Relaxed point defects in AgO15Sc6Ga3Au2 (P-6m2)

Each is one defect in a periodic cell, named by the atoms that it adds and removes. Nearby atoms may have rearranged, and its site needn't be the most stable one. Unless it was free, the lattice is the bulk crystal's, which may come from another functional.

Sc in place of one Ag atom (Ag8Au18Ga27O135Sc55, charge +1, atomic moments summing to 0.7 μB), loosely relaxed in r2SCAN:
243
Lattice="9.7847 0 0 4.8924 8.4738 0 0 0 36.0275" pbc="T T T"
Ag 7.992 4.745 -0.003
O 9.786 1.924 1.919
O 8.111 4.666 2.046
O 3.213 1.852 2.073
O 6.567 1.852 2.076
O 11.461 4.671 2.052
O 4.895 4.762 2.061
O 6.571 7.499 2.054
O 12.992 7.498 2.059
O 9.787 7.585 2.066
Sc 4.89 2.815 2.921
Sc 9.786 5.65 2.933
Sc 4.889 8.46 2.915
Sc 1.653 2.821 3.193
Sc 8.127 2.818 3.196
Sc 3.263 5.648 3.162
Sc 6.515 5.65 3.169
Sc 8.156 8.469 3.159
Sc 11.41 8.47 3.168
O 9.783 3.834 4.049
O 1.538 0.897 4.053
O 8.249 0.9 4.056
O 4.889 1.03 4.072
O 3.339 3.724 4.069
O 6.448 3.723 4.069
O 8.23 6.537 4.064
O 11.34 6.535 4.068
O 4.892 6.685 4.064
O 1.634 2.823 5.849
O 6.529 -0.001 5.854
O 8.153 2.824 5.857
O 3.266 5.648 5.875
O 6.521 5.648 5.866
O 8.15 8.472 5.864
Ga 1.633 0.941 6.032
Ga 4.893 0.935 6.033
Ga 8.153 0.942 6.035
Ga 3.26 3.769 6.041
Ga 6.526 3.77 6.044
Ga 9.786 3.757 6.032
Ga 4.893 6.585 6.04
Ga 8.149 6.59 6.033
Ga 11.421 6.59 6.034
O 4.894 2.825 6.249
O 9.785 5.643 6.239
O 4.893 8.472 6.248
O 4.892 0.836 7.969
O 1.714 0.991 7.971
O 8.065 0.988 7.971
O 9.783 3.659 7.969
O 3.17 3.808 7.975
O 6.61 3.813 7.977
O 4.892 6.488 7.976
O 8.066 6.633 7.971
O 11.497 6.638 7.971
Sc 4.889 2.818 8.796
Sc 9.781 5.642 8.794
Sc 4.889 8.469 8.796
Sc 1.628 2.818 9.107
Sc 8.151 2.819 9.102
Sc 3.258 5.644 9.098
Sc 6.52 5.645 9.106
Sc 8.151 8.468 9.095
Sc 11.412 8.467 9.102
O 9.781 1.805 9.974
O 3.325 1.913 9.972
O 6.457 1.913 9.972
O 4.887 4.629 9.972
O 8.217 4.74 9.973
O 11.35 4.74 9.972
O 9.78 7.455 9.971
O 6.46 7.565 9.972
O 13.107 7.565 9.973
Au 3.286 1.872 12.023
Au 6.536 1.908 12.021
Au 9.768 1.876 12.023
Au 4.875 4.697 12.021
Au 8.179 4.695 12.024
Au 11.432 4.731 12.021
Au 9.765 7.526 12.021
Au 13.07 7.521 12.024
Au 6.538 7.558 12.021
O 3.23 1.814 14.063
O 6.591 1.884 14.062
O 9.742 1.933 14.064
O 8.123 4.637 14.063
O 11.484 4.709 14.062
O 4.85 4.756 14.062
O 6.591 7.533 14.062
O 13.015 7.463 14.064
O 9.741 7.582 14.062
Sc 4.89 2.817 14.91
Sc 9.782 5.641 14.91
Sc 4.89 8.466 14.91
Sc 1.628 2.818 15.029
Sc 6.52 5.641 15.028
Sc 11.412 8.467 15.028
Sc 8.151 2.818 15.245
Sc 3.258 5.641 15.244
Sc 8.151 8.467 15.243
O 8.194 0.848 16.063
O 1.532 0.944 16.063
O 4.947 1.016 16.063
O 3.303 3.673 16.063
O 6.424 3.768 16.064
O 9.84 3.842 16.063
O 8.195 6.498 16.062
O 11.316 6.593 16.063
O 4.947 6.665 16.063
O 3.263 0 17.792
O 8.155 2.825 17.792
O 3.262 5.65 17.792
O 6.524 0.001 18.031
Ga 1.632 0.946 18.017
Ga 4.895 0.94 18.017
Ga 8.152 0.94 18.015
O 1.632 2.826 18.03
Ga 3.26 3.765 18.016
Ga 6.525 3.771 18.017
Ga 9.788 3.765 18.017
O 6.524 5.65 18.03
Ga 4.896 6.589 18.017
Ga 8.152 6.589 18.016
Ga 11.417 6.596 18.017
O 0.002 0 18.237
O 4.895 2.825 18.238
O 9.787 5.65 18.238
O 1.729 0.941 19.972
O 4.843 0.856 19.972
O 8.105 1.025 19.971
O 9.736 3.681 19.972
O 6.621 3.766 19.972
O 3.213 3.85 19.971
O 4.843 6.505 19.972
O 11.513 6.59 19.972
O 8.105 6.674 19.971
Sc 4.89 2.822 20.792
Sc 9.783 5.647 20.792
Sc 4.891 8.472 20.791
Sc 1.63 2.822 20.99
Sc 6.522 5.646 20.991
Sc 11.414 8.471 20.99
Sc 8.152 2.822 21.134
Sc 3.259 5.646 21.134
Sc 8.152 8.471 21.135
O 9.818 1.824 21.97
O 3.3 1.941 21.97
O 6.453 1.882 21.97
O 4.924 4.648 21.971
O 11.345 4.706 21.97
O 8.193 4.766 21.97
O 6.452 7.531 21.97
O 9.818 7.473 21.971
O 13.084 7.59 21.969
Au 9.799 1.811 24.009
Au 3.317 1.916 24.01
Au 6.462 1.889 24.01
Au 4.902 4.637 24.01
Au 8.207 4.747 24.01
Au 11.35 4.705 24.01
Au 6.462 7.533 24.01
Au 9.803 7.47 24.012
Au 13.099 7.567 24.01
O 9.785 1.811 26.058
O 3.33 1.919 26.059
O 6.459 1.919 26.059
O 4.891 4.636 26.059
O 8.221 4.747 26.059
O 11.351 4.744 26.059
O 9.785 7.462 26.061
O 6.461 7.571 26.059
O 13.112 7.571 26.059
Sc 3.261 -0.001 26.927
Sc 1.631 2.823 26.923
Sc 8.153 2.824 26.92
Sc 6.523 5.65 26.924
Sc 13.045 5.649 26.922
Sc 11.415 8.473 26.928
Sc 0 0.001 27.24
Sc 4.892 2.824 27.24
Sc 9.784 5.648 27.242
O 4.894 0.84 28.059
O 1.72 0.997 28.057
O 8.067 0.996 28.056
O 9.786 3.663 28.058
O 3.172 3.817 28.053
O 6.616 3.818 28.051
O 4.893 6.492 28.051
O 8.069 6.641 28.057
O 11.503 6.643 28.056
O 0.002 0.002 29.774
O 4.896 2.829 29.772
O 9.787 5.647 29.783
Ga 1.635 0.944 29.993
Ga 4.894 0.939 29.993
Ga 8.154 0.945 29.99
Ga 3.261 3.772 29.984
Ga 6.528 3.773 29.982
Ga 9.787 3.76 29.993
Ga 4.894 6.588 29.985
Ga 8.151 6.594 29.992
Ga 11.423 6.594 29.991
O 3.26 0.001 30.165
O 6.53 0.002 30.167
O 1.635 2.826 30.172
O 8.154 2.827 30.171
O 3.267 5.651 30.154
O 6.523 5.652 30.155
O 4.891 1.032 31.949
O 1.537 0.899 31.968
O 8.25 0.901 31.966
O 3.34 3.723 31.953
O 6.447 3.725 31.953
O 9.785 3.836 31.973
O 8.23 6.537 31.958
O 11.339 6.537 31.954
O 4.894 6.686 31.957
Sc 1.655 2.821 32.828
Sc 8.127 2.82 32.821
Sc 3.264 5.649 32.855
Sc 6.515 5.65 32.854
Sc 8.157 8.471 32.858
Sc 11.411 8.472 32.854
Sc 4.891 2.817 33.101
Sc 9.786 5.651 33.089
Sc 4.89 8.459 33.106
O 3.214 1.852 33.948
O 6.569 1.854 33.943
O 8.111 4.666 33.976
O 11.463 4.673 33.966
O 4.894 4.764 33.96
O 6.573 7.5 33.965
O 12.993 7.498 33.96
O 9.787 7.587 33.952
O 9.787 1.925 34.098
Ag 3.164 1.849 36.024
Ag 6.622 1.84 36.023
Sc 9.755 2.446 36.022
Ag 11.6 4.719 36.022
Ag 4.895 4.803 36.024
Ag 6.605 7.497 36.023
Ag 12.945 7.491 36.023
Ag 9.79 7.65 36.023

Sc in place of one Au atom (Ag9Au17Ga27O135Sc55, charge +2), relaxed in r2SCAN:
243
Lattice="9.7847 0 0 4.8924 8.4738 0 0 0 36.0275" pbc="T T T"
Ag 9.783 1.826 0.023
Ag 3.313 1.908 0.023
Ag 6.477 1.907 0.024
Ag 4.891 4.654 0.023
Ag 8.205 4.733 0.022
Ag 11.374 4.731 0.023
Ag 9.782 7.483 0.025
Ag 6.478 7.559 0.024
Ag 13.098 7.559 0.024
O 9.785 1.824 2.11
O 3.316 1.912 2.11
O 6.472 1.911 2.111
O 4.893 4.648 2.111
O 8.208 4.739 2.108
O 11.365 4.737 2.11
O 9.785 7.475 2.112
O 6.474 7.563 2.112
O 13.099 7.564 2.111
Sc 3.263 0 3.007
Sc 6.523 0 3.007
Sc 1.632 2.823 3.001
Sc 8.154 2.824 3
Sc 3.262 5.649 3.003
Sc 6.524 5.649 3.003
Sc 0 0 3.258
Sc 4.893 2.823 3.259
Sc 9.785 5.649 3.256
O 4.894 0.844 4.135
O 1.719 0.993 4.13
O 8.07 0.994 4.13
O 9.786 3.668 4.13
O 3.177 3.815 4.128
O 6.613 3.816 4.127
O 4.894 6.493 4.128
O 8.073 6.64 4.131
O 11.501 6.64 4.13
O 0.003 0.001 5.844
O 4.896 2.828 5.846
O 9.788 5.648 5.856
Ga 1.631 0.941 6.049
Ga 8.158 0.94 6.049
Ga 3.266 3.768 6.045
Ga 6.524 3.77 6.044
Ga 9.788 3.767 6.047
Ga 4.895 6.593 6.048
Ga 4.895 0.946 6.057
Ga 8.157 6.591 6.051
Ga 11.418 6.591 6.05
O 3.263 0.003 6.274
O 6.528 0.002 6.272
O 1.635 2.826 6.273
O 8.156 2.827 6.277
O 3.267 5.65 6.264
O 6.524 5.652 6.263
O 1.524 0.891 8.031
O 8.263 0.891 8.031
O 4.896 1.057 8.032
O 3.36 3.71 8.024
O 6.428 3.713 8.024
O 9.788 3.865 8.034
O 8.247 6.532 8.028
O 11.327 6.531 8.026
O 4.895 6.707 8.026
Sc 1.647 2.822 8.827
Sc 8.14 2.823 8.818
Sc 3.27 5.653 8.866
Sc 6.515 5.654 8.867
Sc 8.155 8.472 8.87
Sc 11.417 8.471 8.872
Sc 4.891 2.826 9.214
Sc 9.787 5.66 9.191
Sc 4.892 8.468 9.21
O 3.176 1.846 10.007
O 6.615 1.85 10.009
O 8.093 4.66 10.015
O 11.483 4.656 10.012
O 4.897 4.786 10.005
O 6.589 7.497 10.007
O 12.982 7.492 10.005
O 9.789 7.612 10.004
O 9.783 1.961 10.135
Au 3.111 1.833 12.031
Au 6.683 1.822 12.031
Sc 9.738 2.51 12.033
Au 11.527 4.648 12.031
Au 8.048 4.696 12.032
Au 4.895 4.793 12.032
Au 6.582 7.512 12.031
Au 12.969 7.503 12.032
Au 9.793 7.627 12.031
O 9.781 1.959 13.927
O 11.483 4.648 14.049
O 8.087 4.654 14.047
O 3.17 1.84 14.054
O 6.617 1.844 14.051
O 4.895 4.784 14.058
O 6.59 7.489 14.054
O 12.976 7.485 14.057
O 9.788 7.612 14.057
Sc 4.889 2.821 14.84
Sc 4.89 8.462 14.845
Sc 9.785 5.655 14.861
Sc 1.645 2.818 15.241
Sc 8.137 2.819 15.249
Sc 3.269 5.648 15.202
Sc 6.513 5.65 15.204
Sc 8.153 8.468 15.194
Sc 11.416 8.466 15.197
O 1.516 0.884 16.027
O 8.268 0.885 16.028
O 4.894 1.06 16.025
O 3.364 3.703 16.035
O 6.421 3.704 16.036
O 9.786 3.868 16.025
O 8.253 6.524 16.03
O 11.318 6.523 16.032
O 4.892 6.71 16.034
O 1.633 2.823 17.765
O 8.154 2.824 17.763
O 3.265 5.647 17.773
O 6.522 5.648 17.772
O 8.153 8.473 17.762
O 11.419 8.472 17.763
Ga 1.632 0.939 18.006
Ga 4.893 0.939 17.998
Ga 8.153 0.939 18.007
Ga 3.262 3.766 18.013
Ga 6.524 3.768 18.014
Ga 9.786 3.761 18.01
Ga 4.893 6.587 18.01
Ga 8.152 6.59 18.004
Ga 11.419 6.589 18.006
O 4.894 2.824 18.229
O 9.785 5.645 18.222
O 4.893 8.471 18.228
O 4.891 0.822 19.914
O 1.731 0.998 19.919
O 8.052 0.999 19.919
O 9.782 3.647 19.921
O 3.159 3.82 19.923
O 6.625 3.821 19.924
O 4.891 6.472 19.923
O 8.054 6.645 19.918
O 11.514 6.645 19.919
Sc 4.89 2.819 20.743
Sc 9.783 5.646 20.745
Sc 4.89 8.471 20.744
Sc 1.629 2.82 21.079
Sc 8.151 2.82 21.081
Sc 3.259 5.646 21.078
Sc 6.521 5.646 21.078
Sc 8.152 8.47 21.073
Sc 11.413 8.469 21.073
O 9.783 1.797 21.915
O 3.335 1.92 21.915
O 6.449 1.918 21.914
O 4.89 4.622 21.913
O 8.226 4.747 21.917
O 11.342 4.745 21.916
O 9.783 7.449 21.913
O 6.451 7.571 21.913
O 13.117 7.573 21.914
Au 9.789 1.847 23.965
Au 3.296 1.897 23.966
Au 6.497 1.886 23.965
Au 4.895 4.671 23.963
Au 8.185 4.721 23.967
Au 11.389 4.713 23.965
Au 6.497 7.542 23.963
Au 9.789 7.501 23.963
Au 13.081 7.546 23.965
O 3.247 1.877 26.001
O 6.534 1.87 26.001
O 9.788 1.895 26.001
O 4.896 4.719 25.999
O 8.14 4.7 26.002
O 11.426 4.694 26.001
O 6.533 7.519 26
O 9.789 7.544 26
O 13.032 7.526 26.001
Sc 1.63 2.82 27.038
Sc 4.891 2.821 26.975
Sc 8.152 2.82 27.02
Sc 3.26 5.645 27.015
Sc 6.521 5.645 27.034
Sc 9.783 5.645 26.975
Sc 4.891 8.47 26.976
Sc 8.153 8.47 27.017
Sc 11.414 8.47 27.037
O 1.617 0.926 28.012
O 8.173 0.934 28.012
O 4.888 0.959 28.012
O 3.281 3.76 28.012
O 6.509 3.752 28.012
O 9.781 3.783 28.012
O 4.888 6.607 28.012
O 8.172 6.584 28.011
O 11.402 6.575 28.012
O 6.524 0.004 29.948
O 1.632 2.828 29.948
O 0.001 0.004 30.031
O 3.263 0.003 29.967
Ga 1.632 0.945 29.985
Ga 4.893 0.945 29.985
Ga 8.154 0.946 29.985
O 4.894 2.828 30.032
O 8.155 2.828 29.964
Ga 3.262 3.771 29.985
Ga 6.524 3.77 29.985
Ga 9.785 3.77 29.986
O 6.524 5.653 29.952
O 9.786 5.653 30.031
O 13.047 5.653 29.969
Ga 4.893 6.594 29.984
Ga 8.155 6.595 29.985
Ga 11.416 6.595 29.985
O 4.896 0.921 31.958
O 8.136 0.946 31.957
O 1.646 0.952 31.958
O 9.788 3.745 31.957
O 3.244 3.77 31.957
O 6.539 3.776 31.958
O 4.896 6.571 31.957
O 8.137 6.596 31.958
O 11.43 6.602 31.958
Sc 4.891 2.821 32.925
Sc 9.784 5.645 32.925
Sc 4.891 8.47 32.924
Sc 1.63 2.82 32.986
Sc 8.153 2.82 32.977
Sc 3.26 5.645 32.975
Sc 6.523 5.645 32.984
Sc 8.153 8.47 32.976
Sc 11.414 8.47 32.986
O 3.274 1.885 33.985
O 6.514 1.888 33.985
O 9.783 1.867 33.985
O 4.89 4.693 33.984
O 8.167 4.71 33.985
O 11.406 4.712 33.985
O 6.514 7.537 33.985
O 9.783 7.517 33.986
O 13.059 7.534 33.985

Sc in place of one Au atom (Ag9Au17Ga27O135Sc55, charge +1, atomic moments summing to 0.7 μB), relaxed in r2SCAN:
243
Lattice="9.7847 0 0 4.8924 8.4738 0 0 0 36.0275" pbc="T T T"
Ag 9.779 1.807 0.002
Ag 3.336 1.917 0.004
Ag 6.462 1.924 0.004
Ag 4.884 4.632 0.005
Ag 8.235 4.741 0.003
Ag 11.354 4.754 0.003
Ag 9.772 7.456 0.003
Ag 6.461 7.574 0.005
Ag 13.123 7.567 0.004
O 9.785 1.827 2.081
O 3.313 1.912 2.083
O 6.474 1.91 2.083
O 4.891 4.652 2.085
O 8.207 4.738 2.082
O 11.366 4.738 2.082
O 9.783 7.477 2.082
O 6.475 7.562 2.084
O 13.096 7.563 2.083
Sc 1.63 2.825 2.988
Sc 8.153 2.824 2.987
Sc 6.523 5.65 2.992
Sc 13.045 5.649 2.994
Sc 8.154 8.473 2.995
Sc 11.413 8.473 2.992
Sc -0.001 -0.001 3.248
Sc 4.892 2.824 3.252
Sc 9.784 5.65 3.251
O 4.893 0.851 4.101
O 1.712 0.993 4.1
O 8.075 0.992 4.099
O 9.785 3.673 4.102
O 3.179 3.811 4.1
O 6.609 3.812 4.099
O 4.893 6.5 4.098
O 8.076 6.636 4.101
O 11.496 6.639 4.1
O 0.003 0 5.818
O 4.896 2.827 5.817
O 9.787 5.651 5.822
Ga 1.634 0.94 6.036
Ga 4.895 0.945 6.043
Ga 8.156 0.94 6.033
Ga 3.267 3.767 6.039
Ga 6.523 3.768 6.037
Ga 9.788 3.769 6.037
Ga 4.895 6.591 6.036
Ga 8.156 6.59 6.042
Ga 11.418 6.591 6.04
O 3.265 0 6.205
O 6.525 0.001 6.206
O 1.634 2.826 6.22
O 8.156 2.826 6.221
O 3.266 5.65 6.2
O 6.525 5.651 6.201
O 1.541 0.887 7.998
O 8.248 0.887 7.995
O 4.892 1.045 8.003
O 3.356 3.717 8.001
O 6.433 3.72 8
O 9.787 3.866 8.003
O 8.238 6.534 8.006
O 11.333 6.535 8.001
O 4.896 6.689 8
Sc 1.64 2.819 8.841
Sc 8.145 2.818 8.829
Sc 3.266 5.647 8.88
Sc 6.517 5.648 8.879
Sc 8.157 8.471 8.882
Sc 11.415 8.471 8.881
Sc 4.892 2.818 9.201
Sc 9.788 5.655 9.176
Sc 4.89 8.469 9.165
O 3.187 1.844 9.985
O 6.599 1.849 9.977
O 9.787 1.954 10.048
O 8.099 4.659 9.999
O 11.478 4.667 9.99
O 4.898 4.781 9.993
O 6.578 7.501 9.995
O 12.989 7.497 9.989
O 9.789 7.604 9.985
Au 6.674 1.847 12.027
Au 3.119 1.85 12.029
Sc 9.75 2.312 12.029
Au 11.494 4.645 12.028
Au 8.085 4.671 12.027
Au 4.893 4.787 12.028
Au 12.992 7.539 12.028
Au 6.548 7.554 12.029
Au 9.792 7.629 12.029
O 9.785 1.955 14.006
O 3.182 1.839 14.072
O 6.601 1.845 14.075
O 8.095 4.654 14.053
O 11.482 4.664 14.064
O 4.895 4.783 14.062
O 6.583 7.497 14.061
O 12.983 7.491 14.066
O 9.786 7.608 14.071
Sc 4.892 2.816 14.844
Sc 9.787 5.653 14.867
Sc 4.889 8.465 14.877
Sc 1.639 2.818 15.218
Sc 8.144 2.816 15.232
Sc 3.264 5.645 15.188
Sc 6.517 5.646 15.181
Sc 8.156 8.469 15.186
Sc 11.413 8.47 15.18
O 9.786 3.871 16.05
O 8.243 6.526 16.048
O 1.531 0.883 16.054
O 8.254 0.882 16.056
O 4.893 1.052 16.05
O 3.361 3.71 16.052
O 6.426 3.716 16.052
O 11.324 6.531 16.052
O 4.897 6.695 16.053
O 6.524 0 17.829
O 1.633 2.825 17.819
O 8.155 2.825 17.812
O 3.265 5.65 17.827
O 6.524 5.65 17.835
O 8.156 8.472 17.823
Ga 1.634 0.94 18.017
Ga 4.894 0.942 18.011
Ga 8.153 0.941 18.02
Ga 3.264 3.768 18.015
Ga 6.524 3.769 18.017
Ga 9.787 3.766 18.017
Ga 4.894 6.589 18.018
Ga 8.154 6.59 18.013
Ga 11.418 6.591 18.014
O 9.786 5.649 18.248
O 0.002 0 18.253
O 4.896 2.826 18.253
O 4.89 0.835 19.945
O 1.725 0.997 19.946
O 8.061 0.999 19.948
O 9.783 3.657 19.946
O 3.166 3.819 19.946
O 6.621 3.818 19.948
O 4.89 6.483 19.949
O 8.062 6.645 19.947
O 11.509 6.643 19.946
Sc 4.89 2.823 20.76
Sc 9.783 5.649 20.762
Sc 4.891 8.473 20.763
Sc 1.631 2.823 21.079
Sc 8.151 2.824 21.086
Sc 6.522 5.648 21.076
Sc 13.044 5.648 21.081
Sc 8.152 8.473 21.079
Sc 11.413 8.471 21.075
O 9.785 1.807 21.945
O 3.329 1.922 21.946
O 6.454 1.918 21.944
O 4.893 4.631 21.943
O 8.221 4.748 21.948
O 11.348 4.745 21.946
O 9.784 7.457 21.944
O 6.456 7.57 21.944
O 13.113 7.572 21.945
Au 3.266 1.89 23.996
Au 6.512 1.874 23.992
Au 9.794 1.873 23.993
Au 4.905 4.697 23.991
Au 8.153 4.713 23.997
Au 11.406 4.696 23.994
Au 6.514 7.525 23.993
Au 9.796 7.523 23.993
Au 13.05 7.537 23.995
O 6.57 1.838 26.033
O 3.198 1.863 26.035
O 9.801 1.945 26.033
O 8.09 4.688 26.036
O 11.463 4.662 26.034
O 4.909 4.769 26.032
O 6.57 7.488 26.034
O 12.983 7.512 26.035
O 9.802 7.594 26.033
Sc 4.891 2.822 26.862
Sc 9.783 5.647 26.862
Sc 4.891 8.471 26.862
Sc 8.152 2.822 27.076
Sc 3.261 5.647 27.075
Sc 8.153 8.472 27.076
Sc 1.63 2.823 27.163
Sc 6.521 5.647 27.163
Sc 11.414 8.472 27.163
O 1.565 0.88 28.032
O 8.24 0.915 28.031
O 4.872 1.028 28.032
O 3.349 3.74 28.031
O 6.458 3.704 28.032
O 9.765 3.853 28.031
O 11.35 6.529 28.031
O 8.241 6.565 28.031
O 4.872 6.677 28.032
O 6.524 0.002 29.823
O 1.633 2.826 29.823
O 6.525 5.65 29.824
O 3.263 0.001 29.91
O 8.155 2.826 29.91
O 3.263 5.65 29.91
Ga 1.632 0.941 29.986
Ga 4.891 0.943 29.986
Ga 8.157 0.944 29.986
Ga 3.265 3.769 29.986
Ga 6.525 3.766 29.986
Ga 9.784 3.767 29.986
Ga 4.891 6.592 29.986
Ga 8.157 6.593 29.985
Ga 11.417 6.59 29.986
O 0.002 0.001 30.211
O 4.895 2.826 30.213
O 9.787 5.65 30.211
O 4.907 0.857 31.943
O 1.696 0.995 31.942
O 8.075 0.968 31.942
O 9.8 3.682 31.942
O 3.183 3.793 31.942
O 6.588 3.82 31.943
O 4.908 6.506 31.943
O 8.075 6.617 31.942
O 11.481 6.644 31.943
Sc 4.891 2.822 32.786
Sc 9.783 5.646 32.784
Sc 4.892 8.47 32.785
Sc 1.63 2.821 33.046
Sc 8.153 2.822 33.012
Sc 3.261 5.646 33.013
Sc 6.522 5.646 33.047
Sc 8.152 8.471 33.013
Sc 11.415 8.471 33.046
O 9.775 1.831 33.96
O 3.312 1.9 33.962
O 6.484 1.913 33.961
O 4.883 4.655 33.962
O 8.205 4.725 33.961
O 11.376 4.738 33.961
O 9.775 7.479 33.96
O 13.097 7.549 33.962
O 6.484 7.562 33.962

Ga in place of one O atom (Ag9Au18Ga28O134Sc54, charge +1), loosely relaxed in r2SCAN:
243
Lattice="9.7847 0 0 4.8924 8.4738 0 0 0 36.0275" pbc="T T T"
Ag 8.177 4.68 0.03
Ag 6.49 7.551 0.015
Ag 9.899 7.56 0.046
Ag 9.992 2.013 0.28
Ga 7.84 0.923 0.891
O 4.896 4.702 2.004
O 11.439 4.776 2.046
O 3.336 1.901 2.05
O 8.185 4.684 2.128
O 6.498 7.569 2.104
O 13.053 7.669 2.145
O 6.63 1.853 2.236
O 9.837 7.545 2.177
Sc 1.743 2.898 2.998
Sc 3.278 5.675 3
Sc 6.543 5.665 2.952
Sc 3.278 0.009 3.051
Sc 4.911 2.84 3.084
Sc 9.799 5.664 3.121
Sc 4.946 8.381 3.329
Sc 8.093 2.933 3.362
Sc 11.391 8.465 3.396
O 1.643 1.054 4.03
O 9.894 3.704 4.04
O 4.834 0.988 4.121
O 8.241 0.983 4.11
O 3.268 3.803 4.062
O 6.466 3.875 4.122
O 4.916 6.496 4.106
O 11.487 6.526 4.123
O 8.101 6.594 4.089
O 6.541 0.017 5.879
O 8.158 2.864 5.871
O 9.789 5.646 5.923
O 4.931 8.461 5.861
O 3.259 0.013 6.026
O 4.899 2.84 6.003
Ga 8.163 6.601 6.047
Ga 1.646 0.958 6.052
Ga 4.886 0.962 6.094
Ga 8.195 0.961 6.092
O 1.652 2.84 6.145
Ga 3.281 3.776 6.051
Ga 6.513 3.783 6.103
Ga 9.806 3.779 6.06
O 3.276 5.647 6.127
Ga 4.9 6.581 6.083
Ga 11.425 6.582 6.083
O 6.534 5.66 6.224
O 1.603 0.901 7.999
O 4.929 0.951 8.01
O 8.185 0.958 7.991
O 6.552 3.7 8.023
O 3.321 3.76 8.017
O 9.739 3.795 7.997
O 8.237 6.614 8
O 11.386 6.628 8
O 4.879 6.679 8.015
Sc 1.643 2.83 8.926
Sc 6.544 5.663 8.897
Sc 3.272 0.002 9.042
Sc 3.276 5.656 9
Sc 6.53 0.008 9.069
Sc 4.901 2.836 9.121
Sc 8.168 2.841 9.119
Sc 9.789 5.662 9.116
Sc 0.024 0.005 9.154
O 3.24 1.884 9.993
O 6.544 1.873 10.039
O 9.828 1.919 10.013
O 8.127 4.741 10.008
O 11.443 4.696 9.974
O 4.932 4.755 9.973
O 6.563 7.5 10
O 13.036 7.527 10.014
O 9.797 7.559 10.032
Au 3.219 1.87 12.049
Au 11.453 4.684 12.028
Au 4.928 4.758 12.027
Au 6.562 1.862 12.087
Au 9.814 1.935 12.064
Au 8.111 4.705 12.06
Au 6.57 7.505 12.053
Au 13.008 7.522 12.061
Au 9.805 7.578 12.08
O 6.584 1.836 14.107
O 3.198 1.859 14.081
O 9.798 1.954 14.09
O 8.09 4.677 14.088
O 11.465 4.658 14.06
O 4.918 4.771 14.06
O 6.579 7.49 14.084
O 12.977 7.52 14.084
O 9.808 7.604 14.104
Sc 0.002 0 14.899
Sc 4.894 2.823 14.894
Sc 9.786 5.645 14.897
Sc 3.263 5.646 15.094
Sc 1.633 2.824 15.22
Sc 8.156 2.824 15.179
Sc 6.523 5.647 15.22
Sc 8.154 8.473 15.164
Sc 11.418 8.471 15.251
O 1.555 0.879 16.066
O 8.259 0.903 16.072
O 4.873 1.05 16.072
O 6.439 3.707 16.069
O 3.359 3.75 16.061
O 9.779 3.87 16.066
O 11.359 6.507 16.066
O 8.251 6.552 16.065
O 4.863 6.676 16.06
O 1.637 2.825 17.826
O 6.525 5.654 17.828
O 11.418 8.472 17.809
O 3.263 -0.001 17.891
O 8.158 2.827 17.881
Ga 1.636 0.943 18.027
Ga 4.893 0.939 18.028
Ga 8.155 0.944 18.029
Ga 3.265 3.769 18.014
Ga 6.529 3.771 18.024
Ga 9.79 3.764 18.026
O 3.266 5.65 17.968
Ga 4.893 6.591 18.016
Ga 8.155 6.593 18.027
Ga 11.42 6.588 18.019
O 0.004 0.001 18.235
O 4.897 2.826 18.25
O 9.787 5.649 18.238
O 4.911 0.832 19.958
O 1.714 1.003 19.963
O 8.06 0.98 19.959
O 9.799 3.664 19.961
O 3.163 3.784 19.958
O 6.614 3.83 19.958
O 4.927 6.501 19.961
O 8.062 6.629 19.963
O 11.48 6.668 19.961
Sc 4.893 2.822 20.761
Sc 9.784 5.649 20.781
Sc 4.896 8.471 20.78
Sc 3.262 5.648 21.009
Sc 1.634 2.822 21.107
Sc 8.156 2.824 21.063
Sc 6.525 5.649 21.106
Sc 8.155 8.471 21.061
Sc 11.415 8.47 21.112
O 3.338 1.91 21.946
O 6.464 1.928 21.942
O 4.876 4.635 21.925
O 11.367 4.756 21.939
O 13.118 7.552 21.939
O 9.776 1.809 21.955
O 8.226 4.737 21.956
O 9.773 7.46 21.96
O 6.47 7.576 21.958
Au 9.754 1.834 23.998
Au 3.318 1.88 23.985
Au 6.51 1.922 23.98
Au 4.865 4.663 23.96
Au 8.213 4.707 24
Au 11.394 4.746 23.979
Au 9.754 7.489 24.003
Au 13.107 7.541 23.979
Au 6.501 7.572 24
O 3.3 1.845 26.02
O 9.732 1.849 26.036
O 6.542 1.929 26.014
O 4.856 4.683 25.994
O 8.202 4.671 26.038
O 11.407 4.751 26.016
O 9.738 7.503 26.042
O 13.1 7.519 26.014
O 6.521 7.583 26.039
Sc 11.408 2.815 26.869
Sc 6.525 5.645 26.872
Sc 11.42 8.471 26.863
Sc 4.894 2.82 27.024
Sc 3.264 5.646 27.021
Sc 8.155 2.818 27.12
Sc 9.783 5.642 27.118
Sc 4.892 8.469 27.127
Sc 8.151 8.468 27.118
O 4.968 0.931 28.016
O 8.078 0.894 28.02
O 1.634 1.023 28.016
O 3.225 3.74 28.011
O 9.86 3.723 28.016
O 6.492 3.823 28.011
O 4.931 6.528 28.011
O 8.085 6.544 28.011
O 11.447 6.655 28.016
O 8.157 2.825 29.838
O 9.781 5.647 29.837
O 4.899 8.47 29.832
O 8.152 8.466 29.829
Ga 3.253 3.759 29.948
Ga 1.633 0.937 29.984
Ga 4.893 0.934 29.958
Ga 8.162 0.941 29.974
O 4.897 2.823 29.987
Ga 6.529 3.773 29.96
Ga 9.785 3.765 29.983
O 3.265 5.648 29.976
Ga 4.901 6.587 29.965
Ga 8.155 6.588 29.98
Ga 11.414 6.59 29.961
O 11.409 2.817 30.133
O 6.532 5.654 30.111
O 6.53 0.002 30.166
O 1.638 0.858 31.939
O 4.79 0.914 31.907
O 8.248 0.975 31.92
O 6.571 3.742 31.914
O 3.276 3.772 31.915
O 9.724 3.803 31.937
O 11.361 6.508 31.911
O 4.888 6.634 31.924
O 8.212 6.619 31.944
Sc 4.903 2.813 32.838
Sc 11.391 2.804 32.835
Sc 6.53 5.646 32.825
Sc 11.422 8.471 32.77
Sc 3.259 5.646 32.87
Sc 9.784 0.012 33.038
Sc 8.173 2.807 33.033
Sc 9.781 5.647 33.019
Sc 8.158 8.458 33.024
O 6.498 1.847 33.798
O 4.914 4.703 33.906
O 11.428 4.674 33.946
O 13.005 7.506 33.857
O 3.246 1.9 33.957
O 9.839 1.906 33.993
O 8.124 4.718 33.996
O 6.523 7.486 33.99
O 9.827 7.546 33.982
Ag 5.78 1.927 35.83
Ag 12.911 7.014 35.925
Ag 3.069 1.894 36.01
Ag 11.359 4.619 35.998
Ag 4.929 4.711 35.951
